Relaxed structures: Pbcn CaNb2O6(010) on R-3 MgTiO3(01-12)

1 cell of CaNb2O6(010) on 3 of MgTiO3(01-12), with [001] along [01-1-1]; the film is strained by +4.6% and +1.0% in the plane and −2.1% along its normal. The learned potential PET-MAD placed the film on the substrate, for up to three pairs of terminations. DFT then relaxed up to 6 Å on each side of the interface, with the rest of the substrate held and the rest of the film rigid, and the same atoms of each slab alone.

The interface (14 Ca, 30 Mg, 28 Nb, 174 O and 30 Ti atoms), relaxed in r2SCAN+rVV10:
276
Lattice="0 5.4458 0 -15.1338 0 0 0 0 51.2" pbc="T T F"
O -10.795 3.89 6.67
O -5.751 3.89 6.67
O -0.706 3.89 6.67
O -11.695 1.094 6.795
O -6.65 1.094 6.795
O -1.605 1.094 6.795
Mg -12.48 2.95 7.101
Mg -7.435 2.95 7.101
Mg -2.391 2.95 7.101
Ti -10.278 0.079 7.195
Ti -5.234 0.079 7.195
Ti -0.189 0.079 7.195
O -14.071 1.642 7.666
O -9.027 1.642 7.666
O -3.982 1.642 7.666
O -13.549 4.521 7.818
O -8.505 4.521 7.818
O -3.46 4.521 7.818
Ti -12.718 0.558 8.549
Ti -7.674 0.558 8.549
Ti -2.629 0.558 8.549
Mg -15.068 3.153 8.56
Mg -10.023 3.153 8.56
Mg -4.978 3.153 8.56
O -10.93 5.251 8.918
O -5.886 5.251 8.918
O -0.841 5.251 8.918
O -11.895 2.476 9.04
O -6.851 2.476 9.04
O -1.806 2.476 9.04
O -13.325 0.663 10.303
O -8.28 0.663 10.303
O -3.236 0.663 10.303
O -14.285 3.347 10.44
O -9.241 3.347 10.44
O -4.196 3.347 10.44
Ti -12.599 2.595 10.736
Ti -7.554 2.595 10.736
Ti -2.51 2.595 10.736
Mg -10.093 5.286 10.756
Mg -5.049 5.286 10.756
Mg -0.004 5.286 10.756
O -11.623 3.998 11.476
O -6.578 3.998 11.476
O -1.534 3.998 11.476
O -11.073 1.432 11.562
O -6.029 1.432 11.562
O -0.984 1.432 11.562
Mg -12.611 0.131 12.287
Mg -7.567 0.131 12.287
Mg -2.522 0.131 12.287
Ti -10.089 2.844 12.293
Ti -5.045 2.844 12.293
Ti 0 2.844 12.293
O -13.453 2.078 12.582
O -8.409 2.078 12.582
O -3.364 2.078 12.582
O -14.437 4.775 12.697
O -9.393 4.775 12.697
O -4.348 4.775 12.697
O -10.786 2.989 14.022
O -5.741 2.989 14.022
O -0.697 2.989 14.022
O -11.77 0.241 14.137
O -6.725 0.241 14.137
O -1.68 0.241 14.137
Mg -12.611 2.188 14.431
Mg -7.567 2.188 14.431
Mg -2.522 2.188 14.431
Ti -10.089 4.92 14.426
Ti -5.045 4.92 14.426
Ti 0 4.92 14.426
O -14.15 0.886 15.156
O -9.105 0.886 15.156
O -4.061 0.886 15.156
O -13.595 3.769 15.254
O -8.551 3.769 15.254
O -3.506 3.769 15.254
Mg -10.089 2.467 15.978
Mg -5.045 2.467 15.978
Mg 0 2.467 15.978
Ti -12.611 5.181 15.984
Ti -7.567 5.181 15.984
Ti -2.522 5.181 15.984
O -10.931 4.414 16.273
O -5.886 4.414 16.273
O -0.842 4.414 16.273
O -11.915 1.666 16.388
O -6.87 1.666 16.388
O -1.826 1.666 16.388
O -13.308 5.325 17.713
O -8.263 5.325 17.713
O -3.219 5.325 17.713
O -14.292 2.578 17.828
O -9.247 2.578 17.828
O -4.203 2.578 17.828
Ti -12.611 1.811 18.117
Ti -7.567 1.811 18.117
Ti -2.522 1.811 18.117
Mg -10.089 4.525 18.123
Mg -5.045 4.525 18.123
Mg 0 4.525 18.123
O -11.627 3.215 18.845
O -1.549 3.221 18.843
O -11.071 0.659 18.935
O -0.989 0.668 18.946
O -6.582 3.21 18.851
O -6.03 0.651 18.952
Ti -10.091 2.061 19.675
Ti -5.05 2.056 19.683
Ti -0.004 2.078 19.686
Mg -12.613 4.811 19.653
Mg -7.577 4.789 19.658
Mg -2.519 4.805 19.669
O -13.457 1.316 19.968
O -8.414 1.286 19.969
O -3.376 1.302 19.974
O -14.439 4.02 20.076
O -9.388 3.98 20.095
O -4.35 3.986 20.116
O -10.785 2.182 21.387
O -5.755 2.163 21.404
O -0.704 2.224 21.383
O -11.773 4.919 21.495
O -6.754 4.859 21.538
O -1.694 4.94 21.527
Mg -7.606 1.346 21.837
Mg -2.503 1.419 21.819
Mg -12.632 1.452 21.842
Ti -10.111 4.137 21.819
Ti -5.041 4.139 21.837
Ti -15.061 4.2 21.826
O -9.111 0.055 22.626
O -4.058 0.092 22.598
O -14.163 0.176 22.594
O -13.614 3.045 22.625
O -8.561 2.912 22.694
O -3.5 2.961 22.701
Mg -5.082 1.696 23.332
Ti -7.53 4.299 23.338
Ti -2.452 4.386 23.276
Mg -10.165 1.7 23.37
Mg -15.098 1.836 23.377
Ti -12.509 4.492 23.361
O -10.967 3.605 23.525
O -0.832 3.672 23.539
O -5.897 3.569 23.57
O -11.906 0.76 23.834
O -1.709 0.9 23.847
O -6.873 0.661 23.87
O -13.072 4.077 25.241
O -2.746 4.492 25.206
O -4.998 1.557 25.314
O -9.841 1.999 25.34
O -7.837 4.134 25.376
O -15.121 1.985 25.522
Nb -1.575 0.453 25.724
Nb -6.384 0.465 25.788
Ca -11.565 0.482 26.091
Nb -8.892 2.993 26.49
Ca -3.999 3.143 26.476
Nb -14.173 3.285 26.473
O -0.234 4.87 26.667
O -7.657 1.403 26.832
O -2.592 1.33 26.912
O -5.42 4.849 26.915
O -10.042 4.439 27.125
O -12.963 1.937 27.251
O -13.067 4.66 27.904
O -10 1.692 27.957
O -2.62 4.031 28.129
O -5.318 2.217 28.155
O -0.062 2.496 28.326
O -7.895 3.798 28.333
Nb -9.092 0.169 28.598
Nb -13.995 0.696 28.608
Ca -3.992 0.392 28.757
Ca -11.565 3.138 29.053
Nb -6.516 2.835 29.328
Nb -1.447 3.428 29.332
O -0.301 5.223 29.532
O -7.664 1.05 29.572
O -10.229 5.013 29.828
O -12.896 1.258 29.884
O -2.442 1.88 29.936
O -5.516 4.374 29.947
O -5.505 1.661 30.749
O -2.46 4.605 30.747
O -10.204 2.281 30.874
O -12.895 3.983 30.874
O -0.314 2.509 31.17
O -7.653 3.757 31.171
Nb -6.491 0.122 31.381
Nb -1.472 0.696 31.38
Ca -11.552 0.413 31.618
Ca -3.985 3.137 31.905
Nb -9.053 2.824 32.127
Nb -14.046 3.439 32.126
O -7.903 1.024 32.339
O -0.065 5.235 32.34
O -2.633 1.247 32.625
O -5.328 5.019 32.626
O -13.049 1.908 32.775
O -10.05 4.359 32.773
O -10.045 1.639 33.549
O -13.051 4.63 33.544
O -5.331 2.296 33.696
O -2.633 3.971 33.694
O -0.065 2.513 33.977
O -7.901 3.751 33.978
Nb -9.05 0.101 34.191
Nb -14.049 0.717 34.192
Ca -3.983 0.415 34.415
Ca -11.552 3.137 34.698
Nb -6.495 2.844 34.94
Nb -1.473 3.419 34.939
O -7.65 1.036 35.147
O -0.314 5.23 35.148
O -12.898 1.259 35.445
O -10.2 5.004 35.444
O -2.462 1.883 35.572
O -5.505 4.382 35.573
O -5.505 1.661 36.365
O -2.46 4.605 36.363
O -10.204 2.281 36.49
O -12.895 3.983 36.489
O -0.314 2.509 36.786
O -7.653 3.757 36.787
Nb -6.491 0.122 36.996
Nb -1.472 0.696 36.996
Ca -11.552 0.413 37.233
Ca -3.985 3.137 37.52
Nb -9.053 2.824 37.743
Nb -14.046 3.439 37.741
O -7.903 1.024 37.954
O -0.065 5.235 37.956
O -2.633 1.247 38.241
O -5.328 5.019 38.241
O -13.049 1.908 38.391
O -10.05 4.359 38.389
O -10.042 1.622 39.176
O -13.057 4.645 39.174
O -5.314 2.264 39.268
O -2.653 4.001 39.272
O -0.1 2.507 39.557
O -7.869 3.759 39.559
Nb -9.032 0.105 39.808
Nb -14.071 0.713 39.806
Ca -3.982 0.411 40.009
Ca -11.552 3.132 40.396
Nb -6.45 2.854 40.512
Nb -1.516 3.41 40.515
O -7.67 1.084 40.761
O -0.298 5.187 40.761
O -12.949 1.304 41.087
O -10.155 4.958 41.086
O -2.539 1.915 41.156
O -5.425 4.349 41.153
O -5.499 1.654 41.976
O -2.463 4.607 41.983
O -10.308 2.19 42.192
O -12.797 4.072 42.187
O -0.351 2.405 42.277
O -7.617 3.865 42.276
Nb -6.471 0.08 42.644
Nb -1.489 0.735 42.644
Ca -11.553 0.41 42.672
Ca -3.98 3.129 42.943
Nb -8.833 2.675 43.185
Nb -14.264 3.584 43.189
O -7.79 1.08 43.631
O -0.168 5.185 43.63
O -2.599 1.43 43.821
O -5.355 4.833 43.817
O -13.614 2.724 44.543
O -9.471 3.536 44.544

The strained slab of Pbcn CaNb2O6(010) alone (14 Ca, 28 Nb and 84 O atoms), relaxed in r2SCAN+rVV10:
126
Lattice="0 5.4458 0 -15.1338 0 0 0 0 33.6" pbc="T T F"
O -6.229 0.592 6.771
O -2.287 5.003 7.349
O -10.262 2.024 7.618
O -13.075 4.049 7.622
O -0.345 2.256 7.832
O -7.788 3.678 7.836
Nb -6.759 5.291 8.227
Nb -1.415 0.69 8.393
Ca -11.604 0.281 8.491
Ca -3.731 3.401 8.63
Nb -9.139 2.71 8.789
Nb -14.158 3.313 8.798
O -7.971 1.053 9.135
O -5.217 4.942 9.193
O -0.102 5.032 9.226
O -2.748 1.455 9.36
O -13.122 1.776 9.42
O -10.088 4.297 9.487
O -10.134 1.572 10.291
O -13.028 4.544 10.279
O -5.376 2.309 10.354
O -2.538 4.138 10.394
O -0.111 2.412 10.687
O -7.865 3.823 10.667
Nb -9.071 0.086 10.929
Nb -13.998 0.612 10.93
Ca -4.064 0.46 11.062
Ca -11.529 3.116 11.428
Nb -6.508 2.839 11.629
Nb -1.454 3.421 11.658
O -7.672 1.049 11.867
O -0.277 5.184 11.923
O -12.857 1.248 12.146
O -10.207 4.964 12.185
O -2.47 1.909 12.275
O -5.511 4.379 12.27
O -5.504 1.655 13.072
O -2.459 4.6 13.07
O -10.203 2.276 13.197
O -12.895 3.978 13.197
O -0.313 2.504 13.493
O -7.652 3.752 13.494
Nb -6.49 0.116 13.703
Nb -1.472 0.691 13.703
Ca -11.551 0.407 13.941
Ca -3.984 3.132 14.227
Nb -14.046 3.434 14.448
Nb -9.053 2.819 14.45
O -7.902 1.019 14.662
O -0.064 5.23 14.663
O -2.632 1.242 14.948
O -5.327 5.014 14.949
O -13.049 1.903 15.098
O -10.049 4.354 15.096
O -10.044 1.633 15.872
O -13.051 4.625 15.867
O -5.33 2.291 16.018
O -2.632 3.966 16.017
O -0.065 2.508 16.3
O -7.901 3.746 16.301
Nb -9.05 0.096 16.514
Nb -14.049 0.712 16.515
Ca -3.982 0.41 16.738
Ca -11.551 3.131 17.021
Nb -6.494 2.839 17.262
Nb -1.473 3.413 17.262
O -7.65 1.031 17.47
O -0.313 5.224 17.471
O -12.897 1.254 17.768
O -10.2 4.999 17.767
O -2.461 1.878 17.895
O -5.505 4.377 17.896
O -5.504 1.655 18.687
O -2.459 4.6 18.686
O -10.203 2.276 18.812
O -12.895 3.978 18.812
O -0.313 2.504 19.109
O -7.652 3.752 19.11
Nb -6.49 0.116 19.319
Nb -1.472 0.691 19.319
Ca -11.551 0.407 19.556
Ca -3.984 3.132 19.843
Nb -9.053 2.819 20.066
Nb -14.046 3.434 20.064
O -7.902 1.019 20.277
O -0.064 5.23 20.279
O -2.632 1.242 20.564
O -5.327 5.014 20.564
O -13.049 1.903 20.714
O -10.049 4.354 20.712
O -10.042 1.617 21.498
O -13.056 4.64 21.497
O -5.314 2.258 21.591
O -2.652 3.996 21.595
O -0.099 2.502 21.88
O -7.869 3.753 21.882
Nb -9.031 0.1 22.131
Nb -14.071 0.708 22.129
Ca -3.982 0.406 22.332
Ca -11.552 3.126 22.719
Nb -6.449 2.849 22.835
Nb -1.516 3.404 22.838
O -7.669 1.079 23.084
O -0.298 5.181 23.084
O -12.948 1.299 23.41
O -10.154 4.953 23.408
O -2.539 1.91 23.478
O -5.425 4.344 23.476
O -5.499 1.649 24.299
O -2.463 4.602 24.306
O -10.307 2.184 24.514
O -12.796 4.067 24.51
O -0.35 2.399 24.6
O -7.616 3.86 24.599
Nb -6.47 0.074 24.966
Ca -11.552 0.405 24.994
Nb -1.489 0.73 24.967
Ca -3.98 3.124 25.266
Nb -8.832 2.67 25.508
Nb -14.263 3.579 25.512
O -7.789 1.075 25.954
O -0.168 5.179 25.953
O -2.599 1.425 26.144
O -5.354 4.828 26.14
O -13.614 2.719 26.866
O -9.47 3.531 26.866
